Relaxed structures from a DFT study of these cases:
- methoxo(methyl)bis(methylcyclopentadienyl)hafnium adsorbed on hydroxylated monoclinic ZrO2(-111), with 4.5 bridging OH per nm²
- the reaction O-H* + Hf(MeCp)2Me(OMe) → O-Hf(MeCp)2Me* + MeOH (Hf(MeCp)2Me(OMe) = methoxo(methyl)bis(methylcyclopentadienyl)hafnium) on hydroxylated monoclinic ZrO2(-111), with 4.5 bridging OH per nm²
- the reaction O-H* + Hf(MeCp)2Me(OMe) → O-Hf(MeCp)2(OMe)* + CH4 (Hf(MeCp)2Me(OMe) = methoxo(methyl)bis(methylcyclopentadienyl)hafnium) on hydroxylated monoclinic ZrO2(-111), with 4.5 bridging OH per nm²
- the reaction Hf(MeCp)2Me(OMe) → Hf(MeCp)2(OMe)* + Me* (Hf(MeCp)2Me(OMe) = methoxo(methyl)bis(methylcyclopentadienyl)hafnium) on hydroxylated monoclinic ZrO2(-111), with 4.5 bridging OH per nm²

They can include metastable forms and reference structures, such as a clean host or a free molecule. Learned potentials proposed many of the starting structures, and made any amorphous part.

A slab (C14H32HfO79Zr36), relaxed in r2SCAN+rVV10 with the first 45 atoms held:
162
Lattice="11.9703 0 0 -4.9808 11.1149 0 0 0 32.5" pbc="T T F"
H 0.136 2.003 6.001
H 6.455 5.707 6.001
H 0.808 9.414 6
H 7.439 2.71 6.131
H 1.79 6.416 6.131
H -3.862 10.115 6.135
O -0.314 2.757 6.399
O 6.005 6.461 6.4
O 0.357 10.167 6.4
O 7.946 3.331 6.665
O 2.297 7.037 6.664
O -3.355 10.739 6.665
O 10.665 0.424 7.316
O 5.014 4.129 7.315
O -0.636 7.834 7.316
O 4.15 0.677 7.63
O 8.146 0.699 7.563
Zr 9.684 2.355 7.648
O -1.501 4.382 7.631
O 2.496 4.404 7.561
Zr 4.033 6.059 7.648
O -3.154 8.109 7.562
O 4.819 8.087 7.63
Zr -1.617 9.764 7.648
Zr 3.741 2.632 8.046
Zr -1.91 6.337 8.046
Zr 4.411 10.042 8.046
Zr 6.226 0.108 8.101
Zr 0.575 3.813 8.1
Zr 6.894 7.518 8.101
O 1.75 2.014 8.175
O 8.07 5.719 8.178
O 2.42 9.424 8.178
Zr 0.501 0.4 8.405
Zr 6.821 4.106 8.405
Zr 1.17 7.811 8.405
O 5.89 2.14 8.743
O 0.24 5.845 8.743
O 6.559 9.55 8.743
O -0.659 2.231 9.026
O 5.661 5.936 9.027
O 0.01 9.641 9.027
O 8.57 3.07 9.241
O 2.919 6.775 9.241
O -2.731 10.48 9.24
O 3.803 3.021 9.982
O -1.855 6.718 9.992
O 4.469 10.421 9.989
O 6.687 0.193 10.314
O 1.029 3.908 10.319
O 7.361 7.604 10.322
O 0.24 0.312 10.549
O 6.564 4.021 10.547
O 0.912 7.728 10.545
Zr 5.564 2.03 10.841
Zr 6.236 9.441 10.846
Zr -0.096 5.741 10.852
O 4.245 0.465 10.999
O -1.407 4.169 11.02
O 4.917 7.875 11.003
Zr -0.287 2.348 11.189
Zr 6.041 6.046 11.168
Zr 0.386 9.751 11.165
Zr 8.623 3.551 11.271
Zr 2.972 7.265 11.254
Zr -2.681 10.969 11.254
O 9.739 1.721 11.421
O 4.095 5.434 11.421
O -1.557 9.138 11.417
Zr 8.427 0.155 11.58
Zr 2.775 3.868 11.568
Zr -2.865 7.566 11.598
O 1.777 1.884 11.859
O 8.103 5.574 11.89
O 2.45 9.285 11.882
O 7.299 1.99 12.105
O 1.654 5.705 12.104
O -3.993 9.399 12.116
O 4.535 2.873 12.432
O 5.212 10.287 12.445
O -1.111 6.591 12.456
O -0.247 2.814 13.219
O 6.09 6.552 13.189
O 0.46 10.268 13.184
O 9.005 3.638 13.422
O 3.347 7.365 13.389
O -2.304 11.085 13.382
O 8.112 0.055 13.689
O 2.457 3.758 13.67
O -3.212 7.451 13.711
Zr 1.529 1.784 13.993
Zr 7.856 5.471 14.013
Zr 2.196 9.192 14.012
O 0.27 0.167 14.24
O 6.57 3.896 14.226
O 0.934 7.594 14.232
Zr 7.758 2.083 14.315
Zr 2.104 5.787 14.299
Zr -3.534 9.5 14.313
Zr 4.592 3.264 14.367
Zr -1.052 6.971 14.417
Zr 5.274 10.675 14.386
O -1.46 8.953 14.736
O 0.205 5.176 14.834
O 4.176 5.224 14.829
Zr 4.961 7.238 14.772
Zr -0.681 10.961 14.767
O 5.837 1.5 14.863
O 9.829 1.504 14.902
Zr -1.344 3.536 14.901
O 6.518 8.901 14.897
O 3.326 1.766 15.112
O -2.333 5.446 15.115
O 3.994 9.169 15.11
O 0.463 2.514 15.703
O 6.724 6.292 15.764
O 1.064 9.98 15.761
O 8.5 3.129 16.035
O 2.943 6.859 16.031
O -2.644 10.543 16.034
H 7.197 7.062 16.106
H 1.577 10.643 16.236
H 0.906 3.148 16.274
H 1.881 0.197 16.394
H 8.023 3.9 16.361
H 2.482 7.643 16.353
H 0.064 6.649 16.689
H -1.684 7.12 16.838
H 2.267 4.434 17.046
C -0.725 7.02 17.356
H 10.117 1.919 17.497
O -1.072 3.832 17.519
H 8.032 5.722 17.619
H -0.432 8.016 17.694
H 1.958 2.901 17.922
H -0.162 2.027 18.027
C 2.293 3.935 18.018
C 10.831 2.513 18.07
H 8.104 2.912 18.302
H 3.349 3.903 18.303
H 1.871 6.786 18.418
C 8.474 5.748 18.605
Hf -0.992 5.367 18.847
H -2.89 7.884 18.819
C 1.511 4.694 19.035
H 10.5 2.532 19.115
C 1.436 6.1 19.129
C -2.951 6.893 19.242
C 7.953 3.304 19.309
H 6.875 3.379 19.478
C 8.569 4.652 19.49
H 8.346 2.584 20.028
C 0.818 4.162 20.151
C 0.737 6.439 20.313
H 0.695 3.111 20.372
C -2.479 6.501 20.508
C 9.243 5.109 20.649
H 0.52 7.44 20.653
C 0.365 5.238 20.952
H -1.996 7.137 21.234
H 9.458 4.505 21.519
H -0.177 5.152 21.88

A slab (C13H28HfO79Zr36), relaxed in r2SCAN+rVV10 with the first 45 atoms held:
157
Lattice="11.9703 0 0 -4.9808 11.1149 0 0 0 32.5" pbc="T T F"
H 0.136 2.003 6.001
H 6.455 5.707 6.001
H 0.808 9.414 6
H 7.439 2.71 6.131
H 1.79 6.416 6.131
H -3.862 10.115 6.135
O -0.314 2.757 6.399
O 6.005 6.461 6.4
O 0.357 10.167 6.4
O 7.946 3.331 6.665
O 2.297 7.037 6.664
O -3.355 10.739 6.665
O 10.665 0.424 7.316
O 5.014 4.129 7.315
O -0.636 7.834 7.316
O 4.15 0.677 7.63
O 8.146 0.699 7.563
Zr 9.684 2.355 7.648
O -1.501 4.382 7.631
O 2.496 4.404 7.561
Zr 4.033 6.059 7.648
O -3.154 8.109 7.562
O 4.819 8.087 7.63
Zr -1.617 9.764 7.648
Zr 3.741 2.632 8.046
Zr -1.91 6.337 8.046
Zr 4.411 10.042 8.046
Zr 6.226 0.108 8.101
Zr 0.575 3.813 8.1
Zr 6.894 7.518 8.101
O 1.75 2.014 8.175
O 8.07 5.719 8.178
O 2.42 9.424 8.178
Zr 0.501 0.4 8.405
Zr 6.821 4.106 8.405
Zr 1.17 7.811 8.405
O 5.89 2.14 8.743
O 0.24 5.845 8.743
O 6.559 9.55 8.743
O -0.659 2.231 9.026
O 5.661 5.936 9.027
O 0.01 9.641 9.027
O 8.57 3.07 9.241
O 2.919 6.775 9.241
O -2.731 10.48 9.24
O 3.793 3.016 9.98
O -1.862 6.695 9.997
O 4.471 10.428 9.988
O 6.68 0.181 10.306
O 1.026 3.907 10.313
O 7.359 7.593 10.33
O 0.242 0.311 10.545
O 6.569 4.027 10.542
O 0.911 7.723 10.544
Zr 5.561 2.03 10.842
Zr -0.095 5.733 10.845
Zr 6.231 9.442 10.852
O 4.251 0.463 11.039
O 4.922 7.879 11.021
O -1.407 4.164 11.06
Zr -0.272 2.338 11.165
Zr 6.041 6.038 11.174
Zr 0.388 9.741 11.165
Zr 8.615 3.533 11.289
Zr 2.971 7.27 11.254
Zr -2.679 10.956 11.251
O 9.754 1.725 11.439
O 4.086 5.45 11.4
O -1.573 9.124 11.394
Zr 8.421 0.163 11.575
Zr 2.78 3.878 11.573
Zr -2.877 7.558 11.602
O 1.798 1.872 11.854
O 8.103 5.545 11.929
O 2.456 9.293 11.881
O 7.298 1.986 12.067
O 1.65 5.708 12.113
O -4.001 9.399 12.12
O 4.56 2.961 12.409
O 5.219 10.308 12.449
O -1.095 6.605 12.451
O -0.189 2.826 13.189
O 6.086 6.506 13.202
O 0.416 10.132 13.188
O 3.327 7.376 13.391
O -2.309 11.057 13.387
O 8.934 3.605 13.526
O 8.113 0.052 13.682
O 2.453 3.749 13.674
O -3.22 7.446 13.705
Zr 1.556 1.766 13.994
Zr 2.176 9.19 14.022
Zr 7.826 5.455 14.064
O 0.26 0.186 14.258
Zr 2.14 5.797 14.315
O 0.945 7.586 14.348
Zr -3.547 9.489 14.328
Zr 7.697 1.999 14.409
Zr 4.579 3.245 14.366
Zr -1.057 6.959 14.391
Zr 5.262 10.711 14.385
O 5.693 1.406 14.509
O 6.598 3.849 14.472
Zr -1.259 3.544 14.793
O 4.184 5.239 14.761
Zr 4.96 7.264 14.779
O -1.478 8.902 14.82
Zr -0.693 10.947 14.764
O 9.847 1.596 14.881
O 0.215 5.187 14.852
O 6.499 8.923 14.864
O 3.302 1.773 15.142
O -2.329 5.443 15.111
O 3.994 9.186 15.096
O 0.522 2.548 15.73
O 6.7 6.34 15.787
O 1.106 10.096 15.76
O 3.042 6.846 16.044
O -2.669 10.554 16.027
H 1.617 10.826 16.145
H 1.065 3.18 16.209
H 7.186 7.066 16.196
H 1.867 0.212 16.394
O 7.667 1.718 16.424
H 2.585 7.602 16.43
H 11.158 0.469 16.772
H 5.423 2.488 16.779
H 5.318 4.286 16.823
O 10.086 3.454 17.029
H 3.816 10.257 17.149
H -0.361 4.855 17.168
C 5.322 3.372 17.421
C 10.558 0.405 17.671
C -1.253 4.534 17.715
H 7.613 5.171 17.764
H -1.928 5.391 17.789
H 4.366 3.298 17.945
C 4.352 10.848 17.877
Hf 8.715 2.17 17.966
H 0.55 2.333 18.232
C 6.451 3.403 18.391
C 7.487 4.354 18.46
H -0.941 4.23 18.717
C 10.928 1.059 18.875
C 0.247 1.771 19.115
C 8.911 0.008 19.199
H 1.04 1.048 19.328
C 6.661 2.469 19.437
H 6.035 1.613 19.647
C 8.294 4.055 19.596
H 3.033 10.749 19.668
C 9.91 0.811 19.813
H 0.185 2.449 19.968
H 9.134 4.629 19.951
C 7.764 2.906 20.209
H 9.913 1.159 20.834
H 8.129 2.439 21.108

A slab (C13H28HfO79Zr36), relaxed in r2SCAN+rVV10 with the first 45 atoms held:
157
Lattice="11.9703 0 0 -4.9808 11.1149 0 0 0 32.5" pbc="T T F"
H 0.136 2.003 6.001
H 6.455 5.707 6.001
H 0.808 9.414 6
H 7.439 2.71 6.131
H 1.79 6.416 6.131
H -3.862 10.115 6.135
O -0.314 2.757 6.399
O 6.005 6.461 6.4
O 0.357 10.167 6.4
O 7.946 3.331 6.665
O 2.297 7.037 6.664
O -3.355 10.739 6.665
O 10.665 0.424 7.316
O 5.014 4.129 7.315
O -0.636 7.834 7.316
O 4.15 0.677 7.63
O 8.146 0.699 7.563
Zr 9.684 2.355 7.648
O -1.501 4.382 7.631
O 2.496 4.404 7.561
Zr 4.033 6.059 7.648
O -3.154 8.109 7.562
O 4.819 8.087 7.63
Zr -1.617 9.764 7.648
Zr 3.741 2.632 8.046
Zr -1.91 6.337 8.046
Zr 4.411 10.042 8.046
Zr 6.226 0.108 8.101
Zr 0.575 3.813 8.1
Zr 6.894 7.518 8.101
O 1.75 2.014 8.175
O 8.07 5.719 8.178
O 2.42 9.424 8.178
Zr 0.501 0.4 8.405
Zr 6.821 4.106 8.405
Zr 1.17 7.811 8.405
O 5.89 2.14 8.743
O 0.24 5.845 8.743
O 6.559 9.55 8.743
O -0.659 2.231 9.026
O 5.661 5.936 9.027
O 0.01 9.641 9.027
O 8.57 3.07 9.241
O 2.919 6.775 9.241
O -2.731 10.48 9.24
O 3.792 3.015 9.978
O -1.863 6.695 9.997
O 4.472 10.426 9.988
O 6.68 0.18 10.305
O 1.024 3.907 10.312
O 7.359 7.593 10.331
O 0.242 0.311 10.545
O 6.569 4.028 10.541
O 0.911 7.723 10.544
Zr 5.562 2.029 10.838
Zr -0.095 5.734 10.845
Zr 6.232 9.442 10.853
O 4.253 0.463 11.04
O 4.922 7.879 11.026
O -1.407 4.164 11.061
Zr -0.272 2.337 11.165
Zr 6.04 6.039 11.175
Zr 0.388 9.74 11.167
Zr 8.614 3.535 11.288
Zr 2.97 7.269 11.256
Zr -2.679 10.957 11.251
O 9.754 1.726 11.441
O 4.084 5.45 11.398
O -1.572 9.124 11.395
Zr 8.423 0.162 11.574
Zr 2.776 3.88 11.569
Zr -2.877 7.558 11.603
O 1.8 1.873 11.852
O 8.1 5.545 11.93
O 2.457 9.29 11.883
O 7.297 1.986 12.064
O 1.648 5.709 12.114
O -4 9.401 12.12
O 4.563 2.969 12.401
O 5.222 10.311 12.448
O -1.096 6.605 12.451
O -0.183 2.828 13.188
O 6.078 6.493 13.21
O 0.418 10.13 13.19
O 3.33 7.368 13.396
O -2.304 11.061 13.389
O 8.926 3.604 13.527
O 8.116 0.05 13.679
O 2.455 3.752 13.668
O -3.223 7.447 13.703
Zr 1.557 1.766 13.996
Zr 2.178 9.188 14.024
Zr 7.822 5.455 14.067
O 0.264 0.186 14.251
Zr 2.139 5.795 14.324
O 0.945 7.584 14.346
Zr -3.548 9.489 14.328
Zr 7.694 1.995 14.401
Zr 4.575 3.246 14.352
Zr -1.056 6.96 14.391
Zr 5.265 10.713 14.385
O 5.684 1.411 14.504
O 6.592 3.847 14.508
Zr -1.255 3.547 14.789
O 4.178 5.23 14.793
Zr 4.96 7.261 14.792
O -1.479 8.901 14.822
Zr -0.692 10.949 14.768
O 9.858 1.598 14.886
O 0.212 5.186 14.863
O 6.499 8.928 14.866
O 3.302 1.784 15.149
O -2.332 5.446 15.105
O 3.997 9.187 15.097
O 0.521 2.538 15.732
O 6.705 6.342 15.783
O 1.11 10.099 15.758
O 3.036 6.859 16.046
O -2.661 10.559 16.026
H 1.624 10.83 16.142
H 1.073 3.151 16.227
H 7.2 7.025 16.247
H 1.88 0.219 16.395
O 7.667 1.681 16.39
H 2.579 7.618 16.427
H 11.222 0.554 16.932
O 10.108 3.481 17.019
H 6.38 4.309 17.065
H 3.892 10.304 17.124
H 5.213 1.733 17.243
H -0.124 4.513 17.485
H -1.602 5.484 17.481
C -1.187 4.507 17.74
C 10.56 0.487 17.787
Hf 8.684 2.233 17.925
C 4.356 10.909 17.89
C 6.767 3.944 18.006
C 5.187 1.919 18.319
H 8.388 5.396 18.403
H 0.513 2.376 18.474
H 4.226 2.386 18.552
C 6.321 2.804 18.718
C 7.844 4.516 18.708
H 5.222 0.956 18.832
H -1.274 4.357 18.819
C 10.805 1.163 19.012
C 8.787 0.076 19.161
C 0.086 1.898 19.357
H 2.873 10.805 19.546
H 0.835 1.201 19.743
C 9.707 0.909 19.856
C 7.149 2.671 19.858
C 8.1 3.727 19.853
H -0.078 2.657 20.123
H 7.056 1.905 20.612
H 8.855 3.908 20.605
H 9.588 1.286 20.861

A slab (C13H28HfO78Zr36), relaxed in r2SCAN+rVV10 with the first 45 atoms held:
156
Lattice="11.9703 0 0 -4.9808 11.1149 0 0 0 32.5" pbc="T T F"
H 0.136 2.003 6.001
H 6.455 5.707 6.001
H 0.808 9.414 6
H 7.439 2.711 6.131
H 1.79 6.416 6.131
H -3.862 10.115 6.135
O -0.314 2.757 6.399
O 6.005 6.461 6.4
O 0.357 10.167 6.4
O 7.946 3.331 6.665
O 2.297 7.037 6.664
O -3.355 10.739 6.665
O 10.665 0.424 7.316
O 5.014 4.129 7.315
O -0.636 7.834 7.316
O 4.149 0.677 7.63
O 8.146 0.699 7.563
Zr 9.684 2.355 7.648
O -1.501 4.382 7.631
O 2.496 4.404 7.561
Zr 4.033 6.059 7.648
O -3.155 8.109 7.562
O 4.819 8.087 7.63
Zr -1.617 9.764 7.648
Zr 3.741 2.632 8.046
Zr -1.91 6.337 8.046
Zr 4.411 10.042 8.046
Zr 6.226 0.108 8.101
Zr 0.575 3.813 8.1
Zr 6.894 7.518 8.101
O 1.751 2.014 8.175
O 8.07 5.719 8.178
O 2.42 9.424 8.178
Zr 0.501 0.4 8.405
Zr 6.821 4.106 8.405
Zr 1.17 7.811 8.405
O 5.89 2.14 8.743
O 0.24 5.845 8.743
O 6.559 9.55 8.743
O -0.659 2.231 9.026
O 5.661 5.936 9.027
O 0.01 9.641 9.027
O 8.57 3.07 9.241
O 2.919 6.775 9.241
O -2.731 10.48 9.241
O 3.79 2.993 9.999
O -1.85 6.727 9.99
O 4.461 10.426 9.979
O 6.677 0.203 10.309
O 1.04 3.887 10.331
O 7.348 7.588 10.305
O 0.249 0.324 10.541
O 6.563 4.02 10.546
O 0.911 7.72 10.543
Zr 5.554 2.028 10.848
Zr 6.233 9.44 10.844
Zr -0.093 5.738 10.854
O -1.399 4.176 11.021
O 4.921 7.873 11.042
O 4.242 0.459 11.05
Zr 0.399 9.744 11.14
Zr -0.278 2.335 11.173
Zr 6.041 6.037 11.165
Zr 8.62 3.568 11.255
Zr 2.973 7.248 11.25
Zr -2.69 10.94 11.29
O 9.735 1.75 11.398
O 4.079 5.416 11.396
O -1.539 9.136 11.443
Zr 8.433 0.177 11.572
Zr 2.775 3.849 11.606
Zr -2.881 7.579 11.585
O 1.784 1.838 11.93
O 8.109 5.593 11.887
O 2.465 9.283 11.852
O 7.3 2.005 12.115
O 1.65 5.689 12.12
O -4.002 9.395 12.057
O 5.232 10.38 12.408
O 4.553 2.891 12.464
O -1.103 6.607 12.454
O -0.233 2.801 13.2
O 6.07 6.424 13.189
O 0.487 10.273 13.162
O 8.976 3.674 13.392
O 3.347 7.349 13.381
O -2.369 11.007 13.52
O 8.104 0.047 13.673
O 2.433 3.734 13.715
O -3.179 7.478 13.699
Zr 7.829 5.488 14.028
Zr 2.242 9.174 13.989
Zr 1.507 1.747 14.063
O 0.93 7.608 14.218
Zr 7.793 2.097 14.32
Zr 2.101 5.785 14.323
Zr 4.593 3.25 14.407
O 6.594 3.882 14.353
Zr -1.054 7.021 14.393
Zr 5.247 10.659 14.367
O 0.272 0.152 14.497
O 6.354 8.817 14.49
Zr -3.611 9.416 14.466
Zr -0.551 10.959 14.721
O 9.833 1.539 14.758
Zr -1.357 3.564 14.781
O 4.172 5.197 14.82
Zr 4.959 7.24 14.759
O 5.862 1.483 14.852
O 0.181 5.239 14.872
O -1.445 9.023 14.935
O 3.323 1.705 15.129
O -2.318 5.487 15.094
O 3.967 9.177 15.129
O 1.178 9.96 15.7
O 0.39 2.656 15.769
O 6.755 6.395 15.761
O 8.706 3.149 16.041
O 2.968 6.85 16.018
H 0.884 3.355 16.211
H 7.263 7.12 16.161
H 1.667 10.548 16.283
H 2.515 7.616 16.391
H 8.256 3.898 16.451
O -3.737 9.182 16.452
H 5.929 9.84 16.722
H 0.005 7.922 16.896
H 10.171 0.327 17.076
H 3.336 0.359 17.096
H -2.565 6.528 17.085
H -0.701 9.922 17.056
H 0.812 1.247 17.421
C 5.558 10.505 17.511
C -1.281 10.611 17.672
H 0.496 6.642 18.016
C 0.031 7.63 17.95
H 4.719 9.996 17.988
C -2.482 7.005 18.052
C 0.707 0.613 18.291
Hf -3.135 9.458 18.278
H 0.689 8.345 18.448
H -0.611 11.007 18.441
C 6.664 10.786 18.473
C -1.325 7.616 18.576
H 7.443 6.727 18.897
C 8.447 7.111 19.009
C 1.549 0.58 19.431
H 2.422 1.193 19.59
C 6.898 10.129 19.707
C -1.656 8.103 19.871
C -2.995 7.763 20.148
H 6.275 9.358 20.136
C -3.928 10.718 20.312
H -0.98 8.629 20.531
H -3.534 7.987 21.054
H -3.505 10.452 21.268

A slab (C13H28HfO78Zr36), relaxed in r2SCAN+rVV10 with the first 45 atoms held:
156
Lattice="11.9703 0 0 -4.9808 11.1149 0 0 0 32.5" pbc="T T F"
H 0.136 2.003 6.001
H 6.455 5.707 6.001
H 0.808 9.414 6
H 7.439 2.71 6.131
H 1.79 6.416 6.131
H -3.862 10.115 6.135
O -0.314 2.757 6.399
O 6.005 6.461 6.4
O 0.357 10.167 6.4
O 7.946 3.331 6.665
O 2.297 7.037 6.664
O -3.355 10.739 6.665
O 10.665 0.424 7.316
O 5.014 4.129 7.315
O -0.636 7.834 7.316
O 4.15 0.677 7.63
O 8.146 0.699 7.563
Zr 9.684 2.355 7.648
O -1.501 4.382 7.631
O 2.496 4.404 7.561
Zr 4.033 6.059 7.648
O -3.154 8.109 7.562
O 4.819 8.087 7.63
Zr -1.617 9.764 7.648
Zr 3.741 2.632 8.046
Zr -1.91 6.337 8.046
Zr 4.411 10.042 8.046
Zr 6.226 0.108 8.101
Zr 0.575 3.813 8.1
Zr 6.894 7.518 8.101
O 1.75 2.014 8.175
O 8.07 5.719 8.178
O 2.42 9.424 8.178
Zr 0.501 0.4 8.405
Zr 6.821 4.106 8.405
Zr 1.17 7.811 8.405
O 5.89 2.14 8.743
O 0.24 5.845 8.743
O 6.559 9.55 8.743
O -0.659 2.231 9.026
O 5.661 5.936 9.027
O 0.01 9.641 9.027
O 8.57 3.07 9.241
O 2.919 6.775 9.241
O -2.731 10.48 9.241
O 3.79 2.993 9.999
O -1.85 6.727 9.989
O 4.462 10.426 9.979
O 6.677 0.203 10.309
O 1.04 3.887 10.331
O 7.348 7.589 10.305
O 0.248 0.324 10.541
O 6.563 4.02 10.546
O 0.911 7.72 10.542
Zr 5.554 2.028 10.848
Zr 6.233 9.44 10.844
Zr -0.093 5.738 10.854
O -1.399 4.176 11.021
O 4.921 7.873 11.042
O 4.242 0.459 11.05
Zr 0.399 9.744 11.14
Zr -0.278 2.335 11.173
Zr 6.041 6.037 11.166
Zr 8.62 3.568 11.256
Zr 2.973 7.248 11.25
Zr -2.69 10.94 11.291
O 9.735 1.75 11.398
O 4.079 5.416 11.396
O -1.539 9.136 11.443
Zr 8.433 0.177 11.572
Zr 2.775 3.849 11.607
Zr -2.881 7.579 11.585
O 1.784 1.838 11.931
O 8.109 5.593 11.887
O 2.464 9.283 11.851
O 7.3 2.004 12.115
O 1.65 5.689 12.12
O -4.003 9.395 12.057
O 5.231 10.38 12.407
O 4.553 2.891 12.464
O -1.103 6.607 12.454
O -0.232 2.802 13.2
O 6.07 6.423 13.189
O 0.487 10.272 13.162
O 8.975 3.674 13.392
O 3.347 7.349 13.381
O -2.369 11.007 13.52
O 8.104 0.046 13.673
O 2.433 3.733 13.716
O -3.179 7.478 13.699
Zr 7.828 5.489 14.028
Zr 2.242 9.174 13.989
Zr 1.507 1.747 14.064
O 0.93 7.608 14.218
Zr 7.793 2.097 14.32
Zr 2.101 5.785 14.323
Zr 4.593 3.249 14.408
O 6.594 3.882 14.355
Zr -1.054 7.022 14.393
Zr 5.247 10.659 14.366
O 0.272 0.152 14.496
O 6.353 8.817 14.49
Zr -3.611 9.416 14.466
Zr -0.551 10.959 14.721
O 9.834 1.539 14.755
Zr -1.357 3.565 14.781
O 4.172 5.197 14.819
Zr 4.959 7.24 14.76
O 5.862 1.483 14.851
O 0.182 5.238 14.872
O -1.445 9.023 14.935
O 3.324 1.704 15.129
O -2.318 5.487 15.093
O 3.967 9.177 15.129
O 1.177 9.96 15.7
O 0.39 2.655 15.77
O 6.755 6.397 15.761
O 8.708 3.148 16.042
O 2.97 6.851 16.018
H 0.883 3.358 16.208
H 7.263 7.122 16.16
H 1.666 10.547 16.284
H 2.519 7.616 16.392
H 8.26 3.897 16.452
O -3.74 9.183 16.451
H 5.91 9.832 16.734
H 0.022 7.923 16.911
H 10.213 0.356 17.041
H 3.34 0.367 17.105
H -2.541 6.536 17.079
H -0.704 9.926 17.053
H 0.828 1.258 17.436
C 5.56 10.532 17.503
C -1.282 10.612 17.674
C -2.468 7.009 18.048
C 0.042 7.647 17.97
H 4.697 10.071 17.984
H 0.519 6.666 18.052
C 0.715 0.619 18.3
Hf -3.136 9.457 18.277
H -0.611 10.999 18.446
H 0.687 8.376 18.463
C 6.666 10.796 18.469
C -1.318 7.624 18.583
H 7.452 6.714 18.875
C 8.453 7.104 18.997
C 1.551 0.571 19.444
H 2.427 1.179 19.612
C 6.891 10.127 19.698
C -1.663 8.104 19.878
C -3.002 7.755 20.143
H 6.262 9.355 20.118
C -3.936 10.705 20.314
H -0.996 8.633 20.544
H -3.55 7.973 21.045
H -3.52 10.429 21.271

A slab (C14H32HfO79Zr36), relaxed in r2SCAN+rVV10 with the first 45 atoms held:
162
Lattice="11.9703 0 0 -4.9808 11.1149 0 0 0 32.5" pbc="T T F"
H 0.136 2.003 6.001
H 6.455 5.707 6.001
H 0.808 9.414 6
H 7.439 2.71 6.131
H 1.79 6.416 6.131
H -3.862 10.115 6.135
O -0.314 2.757 6.399
O 6.005 6.461 6.4
O 0.357 10.167 6.4
O 7.946 3.331 6.665
O 2.297 7.037 6.664
O -3.355 10.739 6.665
O 10.665 0.424 7.316
O 5.014 4.129 7.315
O -0.636 7.834 7.316
O 4.15 0.677 7.63
O 8.146 0.699 7.563
Zr 9.684 2.355 7.648
O -1.501 4.382 7.631
O 2.496 4.404 7.561
Zr 4.033 6.059 7.648
O -3.154 8.109 7.562
O 4.819 8.087 7.63
Zr -1.617 9.764 7.648
Zr 3.741 2.632 8.046
Zr -1.91 6.337 8.046
Zr 4.411 10.042 8.046
Zr 6.226 0.108 8.101
Zr 0.575 3.813 8.1
Zr 6.894 7.518 8.101
O 1.75 2.014 8.175
O 8.07 5.719 8.178
O 2.42 9.424 8.178
Zr 0.501 0.4 8.405
Zr 6.821 4.106 8.405
Zr 1.17 7.811 8.405
O 5.89 2.14 8.743
O 0.24 5.845 8.743
O 6.559 9.55 8.743
O -0.659 2.231 9.026
O 5.661 5.936 9.027
O 0.01 9.641 9.027
O 8.57 3.07 9.241
O 2.919 6.775 9.241
O -2.731 10.48 9.24
O 3.803 3.026 9.986
O -1.858 6.732 9.985
O 4.465 10.402 9.993
O 6.69 0.184 10.317
O 1.028 3.903 10.319
O 7.357 7.612 10.327
O 0.243 0.31 10.546
O 6.557 4.017 10.544
O 0.922 7.733 10.547
Zr 6.244 9.434 10.846
Zr 5.561 2.03 10.85
Zr -0.124 5.76 10.883
O 4.247 0.475 11.003
O -1.412 4.159 11.02
O 4.916 7.874 11.038
Zr -0.282 2.341 11.155
Zr 8.619 3.538 11.247
Zr 6.054 6.05 11.152
Zr 0.393 9.748 11.171
Zr 2.974 7.253 11.273
Zr -2.678 10.975 11.251
O 9.734 1.708 11.396
O 4.099 5.436 11.439
O -1.554 9.162 11.412
Zr 8.424 0.146 11.589
Zr 2.77 3.868 11.561
Zr -2.819 7.561 11.63
O 1.779 1.894 11.869
O 8.111 5.573 11.855
O 2.457 9.261 11.914
O 7.286 1.975 12.109
O 1.652 5.705 12.108
O -3.983 9.409 12.129
O 5.219 10.294 12.447
O 4.538 2.893 12.457
O -1.113 6.606 12.452
O -0.236 2.778 13.18
O 6.101 6.532 13.184
O 0.463 10.271 13.18
O 2.653 0.018 13.38
O 8.959 3.593 13.369
O 3.314 7.338 13.497
O 8.09 0.044 13.701
O 2.469 3.776 13.681
O -3.213 7.447 13.747
Zr 1.506 1.787 14.013
Zr 7.883 5.447 13.97
Zr 2.171 9.184 14.045
O 0.266 0.184 14.316
Zr 7.741 2.075 14.323
O 6.549 3.9 14.262
Zr 2.044 5.751 14.3
Zr -3.508 9.517 14.301
Zr 4.576 3.315 14.389
O 0.943 7.584 14.396
Zr 5.258 10.668 14.381
Zr -1.085 6.992 14.6
O -1.461 9.021 14.647
O 0.129 5.121 14.694
O 9.825 1.492 14.821
Zr -1.366 3.523 14.756
Zr 5.086 7.275 14.775
O 6.519 8.896 14.849
Zr -0.694 10.997 14.759
O 5.803 1.536 14.861
O 4.079 5.344 15.017
O -2.357 5.362 15.049
O 3.307 1.813 15.118
O 3.981 9.15 15.12
O 6.845 6.216 15.702
O 0.4 2.612 15.773
O 1.042 10.053 15.77
O 8.593 3.106 16.034
O -2.608 10.562 16.026
H 0.88 3.344 16.177
H 7.413 6.845 16.157
H 1.539 10.751 16.212
H 1.922 0.197 16.431
H 8.152 3.89 16.383
O 1.974 6.027 16.565
H 1.067 6.371 16.675
H 5.551 4.424 16.877
H -2.32 7.242 16.899
H 3.042 3.376 17.037
C -1.223 7.095 16.951
O 4.771 7.375 17.149
H 5.916 9.096 17.268
H 3.667 9.923 17.353
H -1.111 6.175 17.541
H -0.865 7.948 17.531
H 1.089 8.569 17.572
C 4.913 4.36 17.748
C 3.597 3.853 17.832
H 6.745 7.609 17.752
C 5.793 8.142 17.78
Hf 3.308 6.323 18.101
C 1.623 8.196 18.435
C 3.439 10.005 18.419
H 7.236 5.597 18.513
H 2.732 10.83 18.549
H 5.554 8.323 18.829
C 2.819 8.747 18.931
C 5.278 4.882 19.013
H 4.348 10.268 18.957
C 3.125 4.082 19.145
H 0.364 6.496 19.135
C 1.25 7.101 19.259
C 6.633 5.382 19.395
H 2.153 3.807 19.53
C 4.168 4.716 19.869
H 7.159 4.615 19.971
H 6.592 6.28 20.015
C 3.233 7.94 20.026
C 2.234 6.955 20.252
H 4.108 8.102 20.641
H 4.141 5.002 20.91
H 2.226 6.228 21.047
